Relaxed point defects in AlSi2O6 (P-1)

Each is one defect in a periodic cell, named by the atoms that it adds and removes. Nearby atoms may have rearranged, and its site needn't be the most stable one. Unless it was free, the lattice is the bulk crystal's, which may come from another functional.

Al in place of one O atom (Al9O47Si16, charge -2, atomic moments summing to 0.9 μB), loosely relaxed in r2SCAN+rVV10:
72
Lattice="-0.8657 -4.7554 9.1151 -10.4278 -0.0168 0.0526 -5.1949 -9.0594 0.014" pbc="T T T"
Al -14.5 -8.491 0.1
Al -4.032 -5.365 0.132
Al -8.863 -5.228 0.076
Al -11.572 -3.712 0.173
O -12.705 -5.081 0.577
O -7.61 -8.498 1.022
O -4.571 -6.816 1.031
O -4.856 -3.97 1.049
O -1.94 -2.286 1.037
O -7.109 -2.163 1.021
O -15.438 -9.593 1.133
O -10.174 -9.48 1.052
O -12.71 -8.128 1.073
O -10.078 -6.606 1.059
O -7.439 -4.959 1.105
O -10.045 -3.964 1.07
Si -7.478 -8.383 2.628
Si -7.251 -2.215 2.628
Si -12.629 -8.251 2.727
Si -4.82 -6.857 2.658
Si -10.01 -6.741 2.712
Si -9.883 -3.776 2.698
Si -4.756 -3.835 2.673
Si -2.091 -2.296 2.66
O -6.234 -7.461 3.084
O -3.414 -3.075 3.126
O -8.644 -2.861 3.125
O -12.391 -9.76 3.211
O -8.823 -7.695 3.208
O -11.447 -7.269 3.227
O -4.68 -5.354 3.236
O -7.307 -9.859 3.273
O -14.034 -7.744 3.34
O -9.754 -5.267 3.313
O -11.24 -3.125 3.288
O -6.036 -3.066 3.274
O -5.13 -10.556 5.834
O -6.712 -8.445 5.84
O -2.614 -6.071 5.809
O -10.313 -10.561 5.901
O -11.953 -8.488 5.888
O -7.851 -6.056 5.887
O -9.385 -3.963 5.91
O -4.115 -3.888 5.886
O -12.95 -10.919 5.955
O -5.22 -6.295 5.991
O -7.706 -10.91 6.169
O -10.412 -6.387 6.171
Si -14.375 -11.519 6.43
Si -11.712 -9.987 6.421
Si -6.627 -6.945 6.45
Si -3.951 -5.397 6.435
Si -6.485 -9.916 6.466
Si -11.86 -6.985 6.499
Si -9.155 -11.483 6.579
Si -9.179 -5.433 6.575
O -14.376 -11.502 8.091
O -11.724 -9.976 8.084
O -6.174 -9.708 8.05
O -8.89 -8.862 8.073
O -12.175 -7.151 8.087
O -6.746 -6.979 8.067
O -3.847 -5.305 8.053
O -1.151 -4.357 8.052
O -11.813 -12.904 8.233
O -9.427 -11.581 8.187
O -8.954 -5.252 8.184
Al -10.106 -13.157 9.123
Al -12.622 -11.488 9.052
Al -7.451 -8.485 9.137
Al -7.251 -5.451 9.119
Al -2.187 -5.423 9.119

Si in place of one Al atom (Al7O48Si17, charge -3, atomic moments summing to 3.4 μB), relaxed in r2SCAN+rVV10:
72
Lattice="-0.8657 -4.7554 9.1151 -10.4278 -0.0168 0.0526 -5.1949 -9.0594 0.014" pbc="T T T"
Al -3.885 -5.246 0.022
Al -11.729 -3.811 0.058
O -15.265 -9.46 0.966
O -10.181 -9.455 1.012
O -4.456 -6.834 1.027
O -12.778 -4.98 1.021
O -7.554 -4.959 0.997
O -7.52 -8.554 1.069
O -12.844 -8.51 1.062
O -9.676 -6.761 1.072
O -10.155 -4.014 1.101
O -4.942 -4.009 1.057
O -7.102 -2.225 1.065
O -1.835 -2.214 1.06
Si -4.702 -6.861 2.649
Si -12.605 -8.398 2.686
Si -7.381 -8.405 2.677
Si -9.91 -6.857 2.664
Si -9.97 -3.887 2.701
Si -4.754 -3.862 2.657
Si -7.3 -2.33 2.665
Si -2.068 -2.317 2.66
O -11.362 -7.451 3.061
O -6.139 -7.445 3.068
O -8.72 -2.948 3.113
O -3.503 -2.93 3.066
O -4.561 -5.365 3.242
O -12.391 -9.883 3.281
O -7.146 -9.883 3.301
O -13.954 -7.788 3.341
O -8.738 -7.782 3.305
O -9.784 -5.377 3.318
O -11.314 -3.241 3.349
O -6.099 -3.219 3.296
O -2.566 -6.058 5.823
O -4.11 -3.929 5.837
O -10.383 -10.595 5.866
O -5.151 -10.607 5.889
O -11.96 -8.492 5.894
O -6.688 -8.467 5.874
O -7.794 -6.074 5.91
O -9.355 -3.965 5.886
O -12.967 -10.944 6.149
O -7.755 -10.889 6.069
O -10.385 -6.397 6.106
O -5.165 -6.348 6.07
Si -14.402 -11.548 6.547
Si -9.191 -11.498 6.494
Si -11.729 -9.972 6.526
Si -6.51 -9.956 6.496
Si -11.826 -7.002 6.514
Si -6.584 -6.978 6.506
Si -9.155 -5.444 6.51
Si -3.911 -5.41 6.463
O -9.392 -11.596 8.093
O -11.528 -9.811 8.119
O -6.32 -9.831 8.097
O -3.691 -8.902 8.145
O -6.796 -7.066 8.105
O -12.016 -7.046 8.121
O -3.699 -5.257 8.063
O -9.003 -5.242 8.135
O -6.221 -13.315 8.224
O -14.616 -11.701 8.169
O -8.918 -8.868 8.181
O -6.341 -4.342 8.175
Al -9.994 -13.064 9.137
Al -7.398 -8.554 9.14
Al -7.341 -5.531 9.137
Al -2.152 -5.503 9.118
Si -15.193 -13.081 9.174
Al -9.948 -10.033 9.153

Si in place of one Al atom (Al7O48Si17, charge -4, atomic moments summing to 2.5 μB), loosely relaxed in r2SCAN+rVV10:
72
Lattice="-0.8657 -4.7554 9.1151 -10.4278 -0.0168 0.0526 -5.1949 -9.0594 0.014" pbc="T T T"
Al -9.087 -5.279 0.038
Al -3.878 -5.284 0.015
Al -11.736 -3.78 0.06
O -10.18 -9.461 1.005
O -12.844 -8.509 1.04
O -4.507 -6.818 1.023
O -12.78 -4.964 1.026
O -7.555 -4.96 0.994
O -4.941 -4.007 1.048
O -1.826 -2.192 1.04
O -15.253 -9.464 1.127
O -7.507 -8.511 1.068
O -9.681 -6.762 1.067
O -10.154 -4.013 1.098
O -7.102 -2.229 1.065
Si -4.713 -6.862 2.642
Si -4.749 -3.858 2.645
Si -2.062 -2.299 2.632
Si -12.626 -8.402 2.654
Si -7.374 -8.392 2.673
Si -9.922 -6.862 2.657
Si -9.974 -3.883 2.697
Si -7.306 -2.326 2.661
O -11.364 -7.474 3.05
O -3.493 -2.929 3.047
O -6.147 -7.43 3.107
O -8.704 -2.98 3.123
O -4.572 -5.358 3.238
O -12.413 -9.882 3.28
O -7.172 -9.873 3.298
O -13.943 -7.753 3.339
O -8.739 -7.772 3.301
O -9.812 -5.379 3.31
O -11.311 -3.222 3.339
O -6.089 -3.202 3.289
O -2.568 -6.08 5.828
O -4.091 -3.933 5.845
O -10.401 -10.615 5.874
O -5.162 -10.631 5.891
O -11.955 -8.499 5.902
O -6.664 -8.467 5.88
O -7.792 -6.088 5.911
O -9.318 -3.976 5.887
O -7.778 -10.856 6.057
O -10.375 -6.416 6.069
O -5.158 -6.337 6.091
O -12.987 -10.939 6.161
Si -9.19 -11.501 6.498
Si -11.742 -9.98 6.536
Si -6.51 -9.963 6.499
Si -11.812 -7.003 6.519
Si -6.576 -6.976 6.517
Si -9.161 -5.456 6.518
Si -3.891 -5.411 6.491
Si -14.416 -11.568 6.577
O -9.392 -11.594 8.095
O -11.533 -9.817 8.126
O -6.325 -9.83 8.097
O -11.973 -7.054 8.123
O -6.795 -7.066 8.112
O -9.012 -5.296 8.137
O -3.674 -5.256 8.083
O -1.024 -4.243 8.05
O -14.614 -11.703 8.19
O -8.92 -8.868 8.183
O -3.695 -8.899 8.151
O -6.329 -4.349 8.171
Al -9.971 -13.084 9.136
Al -7.393 -8.551 9.139
Al -7.37 -5.505 9.142
Al -2.001 -5.415 9.117
Si -15.347 -13.168 9.176

Si in place of one O atom (Al8O47Si17, charge +2), loosely relaxed in r2SCAN+rVV10:
72
Lattice="-0.8657 -4.7554 9.1151 -10.4278 -0.0168 0.0526 -5.1949 -9.0594 0.014" pbc="T T T"
Al -9.097 -5.164 0.13
Al -6.625 -3.725 0.111
Al -6.397 -0.855 0.135
Al -1.465 -0.845 0.142
Al -14.172 -8.195 0.204
Al -11.7 -3.966 0.206
O -10.038 -0.648 0.469
O -12.975 -5.128 0.707
O -4.752 -0.338 0.656
O -7.59 -4.899 0.929
O -1.809 -2.357 1.046
O -12.665 -8.625 1.072
O -7.359 -8.524 1.127
O -4.596 -6.886 1.104
O -9.589 -6.734 1.114
O -5.02 -4.053 1.083
O -10.241 -4.093 1.243
O -7.043 -2.173 1.177
Si -12.505 -8.423 2.745
Si -9.818 -6.852 2.721
Si -4.8 -3.896 2.698
Si -2.079 -2.384 2.721
Si -7.301 -8.414 2.788
Si -4.686 -6.866 2.761
Si -7.286 -2.334 2.799
Si -9.963 -3.907 2.851
O -3.563 -2.898 3.005
O -11.302 -7.41 3.069
O -8.781 -2.846 3.127
O -6.09 -7.464 3.236
O -7.045 -9.938 3.256
O -8.711 -7.863 3.327
O -13.897 -7.831 3.289
O -4.471 -5.368 3.294
O -12.277 -9.885 3.375
O -9.65 -5.391 3.435
O -11.379 -3.354 3.422
O -6.141 -3.301 3.378
O -2.568 -5.903 5.719
O -10.468 -10.453 5.846
O -5.208 -10.449 5.825
O -6.803 -8.345 5.82
O -7.683 -5.892 5.8
O -9.472 -3.881 5.773
O -4.245 -3.829 5.846
O -7.831 -10.798 5.933
O -12.178 -8.462 5.885
O -10.361 -6.442 5.884
Si -11.867 -6.943 6.225
O -5.098 -6.339 6.247
Si -9.149 -5.394 6.152
O -13.039 -10.948 6.295
Si -9.262 -11.37 6.401
Si -6.608 -9.848 6.377
Si -3.9 -5.286 6.426
Si -14.542 -11.473 6.482
Si -11.821 -9.921 6.535
Si -6.591 -6.895 6.488
O -11.809 -6.863 7.944
O -9.196 -5.396 7.908
O -9.376 -11.365 8.038
O -6.544 -9.72 8.012
O -3.488 -5.038 8.013
O -14.959 -11.693 8.064
O -11.546 -9.687 8.139
O -6.927 -7 8.092
O -3.745 -9.077 8.443
O -9.464 -7.982 8.428
O -6.125 -4.407 8.443
Si -10.219 -6.601 8.546
Al -9.689 -12.786 9.147
Al -5.159 -10.13 9.126

Si in place of one O atom (Al8O47Si17, charge +4), loosely relaxed in r2SCAN+rVV10:
72
Lattice="-0.8657 -4.7554 9.1151 -10.4278 -0.0168 0.0526 -5.1949 -9.0594 0.014" pbc="T T T"
Al -4.098 -5.461 0.032
Al -11.477 -3.714 0.065
O -7.541 -4.879 0.613
O -10.254 -0.426 0.638
O -10.282 -9.275 0.805
O -12.765 -4.994 0.981
O -7.574 -8.654 1.119
O -12.832 -8.613 1.126
O -4.462 -6.863 1.092
O -9.599 -6.735 1.092
O -10.083 -4.087 1.128
O -4.896 -4.113 1.085
O -6.986 -2.268 1.11
O -1.816 -2.33 1.064
Si -12.582 -5.322 2.565
Si -2.134 -2.321 2.647
Si -12.672 -8.475 2.71
Si -7.395 -8.455 2.732
Si -4.705 -7.005 2.68
Si -9.817 -6.823 2.67
Si -9.839 -3.956 2.718
Si -4.748 -3.836 2.673
Si -7.245 -2.341 2.717
O -11.699 -6.849 2.864
O -6.216 -7.338 3.072
O -3.861 -5.373 3.088
O -11.671 -3.868 3.141
O -8.788 -2.815 3.099
O -3.605 -2.785 3.051
O -6.969 -9.953 3.3
O -12.168 -9.877 3.318
O -8.863 -7.947 3.309
O -6.163 -3.439 3.313
O -14.022 -7.95 3.421
O -9.598 -5.393 3.383
O -5.116 -10.463 5.746
O -2.579 -5.946 5.72
O -4.153 -3.853 5.725
O -10.335 -10.457 5.818
O -12.032 -8.433 5.769
O -6.789 -8.383 5.76
O -7.818 -5.962 5.76
O -9.48 -3.892 5.827
O -5.191 -6.286 5.929
O -12.945 -10.928 6.077
O -7.701 -10.87 6.09
O -10.421 -6.378 6.108
Si -3.957 -5.336 6.35
Si -14.424 -11.462 6.423
Si -9.18 -11.433 6.393
Si -11.737 -9.908 6.387
Si -6.482 -9.852 6.359
Si -11.888 -6.952 6.412
Si -6.636 -6.883 6.357
Si -9.181 -5.385 6.4
O -9.455 -11.553 8.009
O -11.607 -9.715 8.047
O -6.189 -9.611 7.981
O -12.258 -7.093 8.019
O -6.812 -6.948 8.001
O -8.951 -5.202 8.018
O -3.808 -5.204 7.985
O -14.65 -11.492 8.079
O -8.861 -8.888 8.413
O -1.124 -4.402 8.387
O -11.571 -13.312 8.583
Al -10.055 -10.132 9.034
Al -15.073 -13.044 9.064
Al -9.846 -12.977 9.093
Al -7.203 -8.396 9.054
Al -7.518 -5.584 9.093
Al -2.369 -5.587 9.052

Si in place of one O atom (Al8O47Si17, charge +6), loosely relaxed in r2SCAN+rVV10:
72
Lattice="-0.8657 -4.7554 9.1151 -10.4278 -0.0168 0.0526 -5.1949 -9.0594 0.014" pbc="T T T"
Al -4.182 -5.517 0.037
Al -6.377 -0.749 0.036
Al -14.109 -8.165 0.174
Al -1.671 -0.736 0.201
Al -11.758 -3.959 0.273
O -4.755 -0.376 0.632
O -13.016 -5.033 0.911
O -1.788 -2.31 0.983
O -9.757 -1.282 0.962
O -5.165 -4.275 1.126
O -7.307 -2.169 1.072
O -12.601 -8.539 1.159
O -7.5 -8.463 1.185
O -4.541 -6.954 1.157
O -9.685 -6.775 1.213
O -10.169 -4.106 1.191
Si -4.832 -3.964 2.72
Si -2.153 -2.386 2.676
Si -12.559 -8.419 2.825
Si -4.712 -6.904 2.816
Si -9.829 -6.833 2.849
Si -10.033 -3.892 2.847
Si -7.369 -8.423 2.859
O -3.661 -2.872 2.866
Si -7.35 -2.333 2.875
O -8.856 -2.812 3.108
O -7.088 -9.959 3.243
O -6.158 -7.446 3.237
O -12.189 -9.894 3.336
O -4.471 -5.404 3.344
O -11.484 -3.419 3.334
O -6.232 -3.368 3.281
O -13.938 -7.879 3.402
O -8.788 -7.891 3.431
O -9.659 -5.351 3.45
O -11.396 -7.308 3.517
Si -11.732 -6.939 5.336
O -2.428 -5.824 5.55
O -5.203 -10.623 5.734
O -12.189 -8.378 5.835
O -4.252 -3.837 5.803
O -10.463 -10.395 5.876
O -6.709 -8.415 5.855
O -10.295 -6.503 5.949
O -7.615 -5.955 5.883
O -9.402 -3.991 5.931
O -7.853 -10.824 5.975
O -13.029 -10.908 6.167
O -4.963 -6.398 6.169
Si -6.549 -9.961 6.303
Si -9.079 -5.497 6.272
Si -3.786 -5.299 6.304
Si -9.297 -11.388 6.38
Si -11.86 -9.846 6.444
Si -6.444 -6.938 6.433
Si -14.478 -11.521 6.463
O -3.475 -5.052 7.934
O -6.384 -9.878 7.962
O -14.768 -11.659 8.095
O -9.499 -11.419 8.054
O -11.688 -9.615 8.097
O -9.483 -8.046 8.109
O -6.785 -7.016 8.098
O -8.97 -5.491 8.155
O -6.105 -4.385 8.403
O -3.834 -8.997 8.629
Al -7.058 -8.557 8.926
O -8.816 -9.083 8.959
Al -9.725 -12.842 9.119
Al -10.316 -10.174 9.132
Si -9.475 -6.778 9.148
O -11.228 -5.083 9.089

Si in place of one O atom (Al8O47Si17, charge -2), loosely relaxed in r2SCAN+rVV10:
72
Lattice="-0.8657 -4.7554 9.1151 -10.4278 -0.0168 0.0526 -5.1949 -9.0594 0.014" pbc="T T T"
Al -4.058 -5.461 0.115
Al -11.466 -3.716 0.139
Si -11.763 -6.835 0.222
O -12.586 -5.28 0.505
O -10.211 -9.422 0.88
O -7.614 -8.526 0.992
O -4.751 -4.04 1.043
O -1.937 -2.403 1.021
O -7.071 -2.199 1.012
O -15.446 -9.602 1.136
O -4.619 -6.859 1.067
O -7.446 -4.966 1.084
O -9.979 -3.922 1.1
O -12.645 -7.948 1.194
O -10.329 -6.589 1.163
Si -7.516 -8.419 2.602
Si -2.056 -2.353 2.645
Si -7.19 -2.221 2.622
Si -4.869 -6.911 2.686
Si -4.704 -3.898 2.668
Si -9.813 -3.753 2.723
Si -12.636 -8.212 2.84
Si -10.068 -6.712 2.797
O -8.883 -7.726 3.14
O -6.287 -7.509 3.107
O -3.332 -3.202 3.13
O -7.394 -9.909 3.221
O -12.333 -9.746 3.171
O -5.94 -3.036 3.236
O -8.561 -2.863 3.167
O -4.721 -5.403 3.261
O -11.167 -3.084 3.305
O -14.081 -7.786 3.396
O -11.476 -7.234 3.402
O -9.724 -5.247 3.352
O -6.688 -8.484 5.813
O -2.609 -6.048 5.773
O -10.378 -10.585 5.88
O -5.177 -10.619 5.854
O -11.925 -8.432 5.866
O -7.823 -6.072 5.9
O -9.262 -3.945 5.915
O -4.185 -3.892 5.885
O -5.201 -6.337 5.96
O -7.762 -10.916 6.146
O -13.021 -10.765 6.158
O -10.392 -6.334 6.153
Si -6.606 -6.991 6.422
Si -3.954 -5.405 6.398
Si -14.403 -11.517 6.51
Si -6.525 -9.952 6.466
Si -11.695 -9.903 6.483
Si -11.84 -6.929 6.484
Si -9.208 -11.48 6.563
Si -9.142 -5.42 6.578
O -8.813 -8.763 7.926
O -1.242 -4.344 7.908
O -6.696 -6.993 8.041
O -3.874 -5.307 8.016
O -11.513 -9.753 8.111
O -6.199 -9.74 8.052
O -12.167 -7.105 8.072
O -11.981 -12.606 8.244
O -14.568 -11.604 8.159
O -9.469 -11.556 8.19
O -8.938 -5.241 8.207
Al -15.546 -13.249 9.116
Al -10.019 -13.15 9.065
Al -9.659 -9.801 9.057
Al -7.454 -8.558 9.099
Al -7.288 -5.582 9.073
Al -2.125 -5.419 9.069

Si in place of one O atom (Al8O47Si17, charge -4), loosely relaxed in r2SCAN+rVV10:
72
Lattice="-0.8657 -4.7554 9.1151 -10.4278 -0.0168 0.0526 -5.1949 -9.0594 0.014" pbc="T T T"
Al -6.719 -3.813 0.044
Al -1.171 -0.584 0.023
Al -9.134 -8.355 0.083
Si -11.69 -6.836 0.138
Al -6.454 -0.761 0.086
O -10.148 -9.497 0.986
O -1.85 -2.181 1.045
O -12.758 -8.531 1.126
O -7.528 -8.469 1.071
O -9.715 -6.749 1.103
O -4.431 -6.721 1.072
O -10.215 -4.019 1.102
O -5.002 -4.027 1.066
O -7.143 -2.217 1.078
O -15.392 -9.474 1.223
O -7.583 -4.924 1.188
Si -2.09 -2.266 2.636
Si -7.328 -8.367 2.67
Si -9.881 -6.845 2.73
Si -4.672 -6.837 2.675
Si -9.992 -3.866 2.705
Si -4.798 -3.852 2.657
Si -7.331 -2.344 2.674
Si -12.578 -8.425 2.751
O -3.501 -2.956 3.013
O -11.294 -7.519 3.146
O -6.088 -7.441 3.126
O -8.754 -2.94 3.143
O -12.425 -9.912 3.344
O -7.211 -9.853 3.31
O -8.663 -7.704 3.328
O -9.854 -5.35 3.339
O -4.549 -5.333 3.283
O -11.348 -3.215 3.327
O -6.111 -3.191 3.328
O -13.891 -7.719 3.378
O -2.592 -6.051 5.821
O -10.425 -10.628 5.854
O -5.217 -10.6 5.872
O -11.912 -8.432 5.919
O -6.69 -8.446 5.857
O -7.782 -6.048 5.868
O -9.27 -3.932 5.873
O -4.147 -3.917 5.856
O -7.812 -10.873 6.016
O -10.369 -6.328 6.039
O -13.044 -10.789 6.133
O -5.177 -6.333 6.062
Si -14.439 -11.512 6.516
Si -9.215 -11.49 6.518
Si -11.724 -9.929 6.495
Si -6.585 -9.942 6.464
Si -6.605 -6.963 6.498
Si -11.789 -6.913 6.498
Si -9.127 -5.416 6.525
Si -3.923 -5.395 6.476
O -8.946 -8.825 7.999
O -1.138 -4.295 7.972
O -14.582 -11.631 8.14
O -9.396 -11.594 8.123
O -11.538 -9.856 8.12
O -6.399 -9.81 8.064
O -11.994 -7.006 8.095
O -6.776 -6.987 8.101
O -8.945 -5.304 8.13
O -3.805 -5.254 8.08
O -11.877 -12.79 8.311
O -3.588 -9.075 8.735
Al -4.961 -10.04 9.109
Al -9.761 -9.937 9.137
Al -12.501 -8.366 9.148
Al -15.382 -13.221 9.168

Si in place of one O atom (Al8O47Si17, charge +3, atomic moments summing to 0.7 μB), loosely relaxed in r2SCAN+rVV10:
72
Lattice="-0.8657 -4.7554 9.1151 -10.4278 -0.0168 0.0526 -5.1949 -9.0594 0.014" pbc="T T T"
Al -4.093 -5.455 0.059
Al -11.469 -3.7 0.1
O -7.508 -4.899 0.585
O -10.264 -0.447 0.604
O -10.27 -9.309 0.753
O -1.86 -2.307 1.039
O -12.843 -8.657 1.109
O -7.572 -8.639 1.093
O -4.493 -6.875 1.066
O -9.572 -6.747 1.09
O -12.768 -4.982 1.084
O -10.045 -4.06 1.114
O -4.877 -4.057 1.056
O -6.996 -2.274 1.088
Si -12.603 -8.481 2.695
Si -7.396 -8.437 2.706
Si -4.722 -6.972 2.674
Si -9.854 -6.88 2.671
Si -12.614 -5.268 2.705
Si -9.854 -3.914 2.726
Si -4.767 -3.866 2.67
Si -7.242 -2.337 2.7
Si -2.07 -2.299 2.652
O -11.503 -7.204 2.903
O -6.215 -7.366 3.064
O -4.207 -5.402 3.136
O -3.484 -2.965 3.055
O -8.739 -2.843 3.107
O -11.445 -3.537 3.204
O -12.185 -9.902 3.317
O -7.012 -9.916 3.296
O -8.824 -7.932 3.312
O -9.712 -5.402 3.335
O -6.142 -3.382 3.31
O -13.963 -7.879 3.354
O -7.859 -5.979 5.741
O -2.613 -5.959 5.718
O -4.149 -3.831 5.732
O -5.093 -10.451 5.752
O -10.322 -10.428 5.837
O -12.063 -8.451 5.791
O -6.78 -8.382 5.761
O -9.497 -3.888 5.834
O -5.228 -6.252 5.934
O -12.924 -10.961 6.093
O -7.686 -10.864 6.105
O -10.453 -6.379 6.109
Si -6.66 -6.875 6.344
Si -3.979 -5.321 6.341
Si -14.416 -11.465 6.432
Si -9.17 -11.416 6.404
Si -11.739 -9.915 6.409
Si -6.464 -9.845 6.361
Si -11.919 -6.962 6.407
Si -9.211 -5.389 6.393
O -9.458 -11.541 8.011
O -6.164 -9.603 7.977
O -12.277 -7.1 8.014
O -6.841 -6.943 7.982
O -8.968 -5.202 8.003
O -3.817 -5.192 7.971
O -14.633 -11.481 8.09
O -11.624 -9.722 8.071
O -8.836 -8.919 8.384
O -1.123 -4.422 8.353
O -11.569 -13.328 8.55
Al -7.191 -8.388 9.045
Al -2.389 -5.587 9.039
Al -15.085 -13.042 9.078
Al -9.854 -12.962 9.09
Al -10.054 -10.123 9.066
Al -7.539 -5.579 9.085

Si in place of one O atom (Al8O47Si17, charge +5, atomic moments summing to 0.9 μB), loosely relaxed in r2SCAN+rVV10:
72
Lattice="-0.8657 -4.7554 9.1151 -10.4278 -0.0168 0.0526 -5.1949 -9.0594 0.014" pbc="T T T"
Al -4.184 -5.51 0.043
Al -6.408 -0.749 0.046
Al -14.242 -8.214 0.133
Si -8.74 -1.887 0.126
Al -1.329 -0.669 0.144
Al -11.751 -3.96 0.264
O -4.801 -0.377 0.72
O -13.055 -4.959 0.949
O -1.702 -2.28 0.938
O -9.836 -1.009 0.901
O -12.64 -8.518 1.146
O -5.219 -4.263 1.109
O -7.38 -2.145 1.087
O -7.376 -8.503 1.181
O -4.576 -6.946 1.159
O -9.631 -6.822 1.234
O -10.18 -4.172 1.205
Si -2.12 -2.376 2.603
Si -4.835 -3.921 2.682
Si -12.575 -8.402 2.797
Si -4.711 -6.872 2.815
O -3.644 -2.845 2.78
Si -7.316 -8.449 2.852
Si -9.801 -6.873 2.863
Si -10.044 -3.933 2.851
Si -7.385 -2.32 2.87
O -8.864 -2.862 3.128
O -7.054 -9.982 3.259
O -12.256 -9.878 3.345
O -6.134 -7.449 3.274
O -4.488 -5.36 3.322
O -11.499 -3.44 3.31
O -6.216 -3.304 3.269
O -8.743 -7.926 3.422
O -13.914 -7.805 3.416
O -11.373 -7.339 3.524
O -9.663 -5.386 3.461
Si -11.703 -6.973 5.35
O -2.422 -5.889 5.596
O -5.203 -10.645 5.77
O -10.451 -10.473 5.921
O -12.134 -8.417 5.858
O -6.711 -8.438 5.884
O -10.265 -6.515 5.923
O -7.614 -5.971 5.903
O -4.206 -3.898 5.862
O -7.853 -10.848 5.987
O -9.382 -3.999 5.965
O -13.032 -10.918 6.145
O -4.965 -6.433 6.187
Si -6.554 -9.986 6.324
Si -9.075 -5.507 6.335
Si -9.27 -11.447 6.43
Si -3.764 -5.365 6.383
Si -14.468 -11.533 6.504
Si -11.846 -9.892 6.459
Si -6.451 -6.956 6.457
O -6.418 -9.907 7.984
O -3.483 -5.166 8.014
O -14.706 -11.62 8.139
O -9.448 -11.489 8.101
O -11.705 -9.69 8.116
O -6.794 -7.027 8.117
O -9.653 -7.933 8.214
O -8.941 -5.487 8.151
O -11.345 -4.649 8.324
O -11.294 -13.441 8.487
O -3.857 -8.948 8.652
O -8.907 -9.045 8.831
Al -7.134 -8.569 8.91
Al -9.647 -12.968 9.143
Al -10.315 -10.238 9.144

Si in place of one O atom (Al8O47Si17, charge -1, atomic moments summing to 0.9 μB), loosely relaxed in r2SCAN+rVV10:
72
Lattice="-0.8657 -4.7554 9.1151 -10.4278 -0.0168 0.0526 -5.1949 -9.0594 0.014" pbc="T T T"
Al -4.053 -5.491 0.099
Al -11.464 -3.697 0.131
Si -11.753 -6.849 0.278
O -12.57 -5.303 0.463
O -10.232 -9.405 0.847
O -7.442 -4.991 0.92
O -7.617 -8.542 0.993
O -1.935 -2.412 1.027
O -7.024 -2.212 1.027
O -15.44 -9.609 1.112
O -4.622 -6.861 1.083
O -4.775 -4.059 1.057
O -9.988 -3.941 1.121
O -12.629 -7.943 1.224
O -10.289 -6.551 1.166
Si -7.517 -8.439 2.606
Si -7.168 -2.207 2.641
Si -4.863 -6.932 2.702
Si -4.695 -3.913 2.696
Si -9.816 -3.741 2.744
Si -2.049 -2.36 2.651
Si -10.053 -6.705 2.82
Si -12.628 -8.207 2.872
O -8.877 -7.731 3.143
O -6.294 -7.514 3.101
O -3.316 -3.23 3.13
O -8.539 -2.872 3.146
O -7.406 -9.921 3.233
O -12.309 -9.741 3.191
O -4.738 -5.42 3.274
O -11.158 -3.075 3.328
O -5.935 -3.052 3.25
O -14.078 -7.798 3.422
O -11.468 -7.21 3.407
O -9.679 -5.241 3.357
O -2.593 -6.034 5.744
O -5.178 -10.59 5.822
O -6.755 -8.473 5.817
O -11.934 -8.427 5.843
O -10.37 -10.572 5.889
O -5.183 -6.363 5.944
O -7.811 -6.037 5.89
O -9.285 -3.932 5.897
O -4.189 -3.899 5.865
O -7.774 -10.897 6.19
O -13.033 -10.756 6.199
O -10.367 -6.362 6.165
Si -6.602 -6.974 6.396
Si -3.942 -5.414 6.375
Si -14.428 -11.509 6.511
Si -11.701 -9.893 6.471
Si -6.518 -9.942 6.452
Si -11.84 -6.924 6.467
Si -9.214 -11.501 6.556
Si -9.141 -5.4 6.564
O -1.281 -4.335 7.89
O -6.174 -9.685 8.037
O -6.715 -6.985 8.025
O -3.877 -5.326 7.995
O -14.669 -11.62 8.142
O -11.457 -9.68 8.09
O -8.791 -8.811 8.131
O -12.177 -7.099 8.056
O -12.022 -12.547 8.235
O -9.5 -11.578 8.184
O -8.943 -5.236 8.199
Al -9.991 -13.19 9.049
Al -15.581 -13.235 9.084
Al -9.835 -9.902 9.083
Al -7.29 -8.489 9.118
Al -7.317 -5.572 9.067
Al -2.121 -5.426 9.054

Si in place of one O atom (Al8O47Si17, charge -3, atomic moments summing to 0.6 μB), loosely relaxed in r2SCAN+rVV10:
72
Lattice="-0.8657 -4.7554 9.1151 -10.4278 -0.0168 0.0526 -5.1949 -9.0594 0.014" pbc="T T T"
Al -9.2 -8.285 0.092
Al -4.1 -5.311 0.142
Al -6.644 -3.709 0.064
Al -6.499 -0.667 0.08
Al -1.295 -0.605 0.052
Al -14.568 -8.709 0.202
Al -8.645 -5.282 0.189
Al -11.593 -3.635 0.176
O -12.842 -4.858 0.425
O -10.215 -9.406 0.987
O -4.486 -6.827 1.026
O -1.964 -2.238 1.037
O -12.878 -8.549 1.114
O -7.582 -8.484 1.091
O -9.608 -6.672 1.115
O -10.085 -4.05 1.062
O -4.887 -3.922 1.05
O -7.132 -2.172 1.079
O -15.52 -9.675 1.293
O -7.324 -4.911 1.26
Si -12.603 -8.382 2.713
Si -7.387 -8.388 2.695
Si -4.725 -6.863 2.655
Si -9.889 -6.821 2.714
Si -9.927 -3.856 2.69
Si -4.77 -3.832 2.671
Si -7.288 -2.292 2.682
Si -2.093 -2.286 2.656
O -6.138 -7.458 3.116
O -11.359 -7.406 3.057
O -3.466 -2.993 3.111
O -8.704 -2.92 3.141
O -4.586 -5.349 3.214
O -12.374 -9.854 3.329
O -7.233 -9.873 3.324
O -9.799 -5.331 3.341
O -11.298 -3.212 3.264
O -6.068 -3.14 3.326
O -13.937 -7.728 3.362
O -8.729 -7.741 3.352
O -12.963 -10.933 5.796
O -5.149 -10.532 5.8
O -11.987 -8.464 5.85
O -2.653 -6.057 5.835
O -10.332 -10.541 5.862
O -6.685 -8.396 5.859
O -7.868 -6.033 5.875
O -9.416 -3.956 5.877
O -4.113 -3.854 5.875
O -5.251 -6.222 6.05
O -7.72 -10.855 6.094
O -10.443 -6.382 6.098
Si -14.38 -11.502 6.334
Si -11.756 -9.984 6.312
Si -9.152 -11.435 6.543
Si -6.499 -9.884 6.452
Si -11.88 -6.966 6.491
Si -6.652 -6.902 6.488
Si -9.221 -5.43 6.539
Si -3.961 -5.344 6.48
O -14.274 -11.411 7.992
O -11.884 -10.022 7.975
O -6.201 -9.732 8.036
O -9.371 -11.563 8.144
O -8.898 -8.889 8.091
O -12.142 -7.143 8.076
O -6.8 -6.936 8.098
O -8.995 -5.299 8.14
O -3.849 -5.23 8.091
O -1.13 -4.364 8.057
O -11.92 -12.713 8.218
Si -12.706 -11.35 8.807
